Relaxed point defects in Ge3Be10Te16 (P-43n)

Each is one defect in a periodic cell, named by the atoms that it adds and removes. Nearby atoms may have rearranged, and its site needn't be the most stable one. Unless it was free, the lattice is the bulk crystal's, which may come from another functional.

One Ge vacancy (Be40Ge11Te64), relaxed in r2SCAN+rVV10:
115
Lattice="11.3838 11.3838 0 11.3838 0 11.3838 -22.7676 -22.7676 -22.7676" pbc="T T T"
Te -18.661 -18.834 -21.538
Te -10.002 -10.111 -21.272
Be -11.453 -11.468 -19.898
Be -8.58 -8.64 -19.92
Te -15.747 -18.538 -18.623
Te -12.904 -15.774 -18.616
Te -9.918 -12.76 -18.508
Te -7.216 -9.962 -18.384
Be -14.326 -17.111 -17.152
Be -17.095 -19.902 -17.104
Ge -11.425 -14.29 -17.053
Te -15.554 -21.277 -15.764
Te -7.216 -12.805 -15.768
Te -15.652 -15.674 -15.684
Te -12.881 -18.394 -15.615
Te -9.918 -10.008 -15.644
Te -9.914 -15.749 -15.503
Be -5.692 -5.703 -14.282
Be -14.227 -19.891 -14.24
Be -14.163 -14.278 -14.232
Be -8.58 -14.128 -14.232
Ge -5.697 -11.347 -14.241
Te -12.623 -15.662 -12.905
Te -10.002 -12.656 -12.88
Te -4.354 -7.191 -12.854
Te -12.749 -21.277 -12.791
Te -4.216 -12.827 -12.691
Te -7.156 -9.811 -12.73
Te -7.277 -15.317 -12.613
Te -9.449 -18.609 -12.29
Be -11.257 -14.188 -11.457
Be -8.563 -11.308 -11.407
Be -2.789 -11.317 -11.37
Ge -2.806 -5.692 -11.384
Be -11.257 -19.964 -11.311
Te -9.449 -15.543 -10.477
Te -7.082 -12.756 -10.064
Te -4.444 -15.589 -9.962
Te -1.482 -12.841 -9.954
Te -4.182 -9.793 -10.045
Te -1.365 -1.49 -9.977
Te -7.011 -7.188 -9.901
Te -1.24 -7.105 -9.863
Be -5.848 -17.133 -8.687
Be -8.5 -14.18 -8.69
Be 0.011 -0.006 -8.597
Be -2.939 -14.262 -8.54
Ge -5.664 -11.27 -8.493
Be -2.779 -8.489 -8.536
Be -2.843 -2.876 -8.528
Te 1.47 -7.018 -7.264
Te -7.149 -15.676 -7.222
Te -1.498 -4.373 -7.153
Te 1.528 -1.353 -7.234
Te -1.538 -10.048 -7.143
Te -4.268 -7.093 -7.084
Te -4.201 -12.848 -7.015
Te 4.17 1.532 -6.961
Be -5.709 -14.312 -5.755
Be 2.868 -5.696 -5.751
Ge -0.041 -8.477 -5.715
Ge 0.011 -2.831 -5.706
Be -2.942 -5.656 -5.616
Be 5.675 2.928 -5.629
Te -4.201 -9.92 -4.369
Te 4.17 -1.532 -4.423
Te 4.253 -7.113 -4.299
Te -1.538 -12.719 -4.24
Te -1.52 -6.994 -4.151
Te 1.463 -4.394 -4.22
Te 1.528 1.353 -4.15
Be -0.069 -11.3 -2.87
Be 2.813 -8.526 -2.86
Be 2.856 -2.899 -2.884
Ge 5.72 -0.113 -2.891
Be 0.011 0.006 -2.787
Be 8.445 2.878 -2.844
Be 2.883 2.796 -2.694
Te 1.308 -7.148 -1.516
Te -1.339 -4.218 -1.508
Te 4.372 -4.196 -1.483
Te 1.428 -1.465 -1.432
Te 9.902 1.458 -1.43
Te 6.94 4.205 -1.422
Te 7.202 -1.591 -1.339
Te 4.302 1.372 -1.32
Ge 2.843 -5.692 0
Be 2.82 -0.076 0.023
Be 8.594 -0.066 -0.014
Be 11.367 2.824 -0.009
Ge 8.518 5.692 0
Be 11.367 8.559 0.009
Te 4.228 -1.573 1.346
Te 7.168 1.443 1.308
Te 12.812 1.465 1.432
Te 7.029 -4.193 1.471
Te 10.045 4.218 1.508
Te 12.692 7.148 1.516
Be 8.539 2.8 2.804
Be 5.692 -5.681 2.898
Ge 5.687 -0.037 2.857
Be 14.24 2.899 2.884
Be 14.197 8.526 2.86
Te 9.886 1.307 4.212
Te 12.847 4.394 4.22
Te 15.637 7.113 4.299
Te 7.213 -1.491 4.38
Ge 11.395 2.831 5.706
Be 17.056 8.519 5.72
Be 14.252 5.696 5.751
Te 9.886 -1.307 7.172
Te 15.619 4.292 7.222
Te 18.405 7.155 7.239
Be 19.922 8.584 8.58
Be 16.92 5.75 8.687
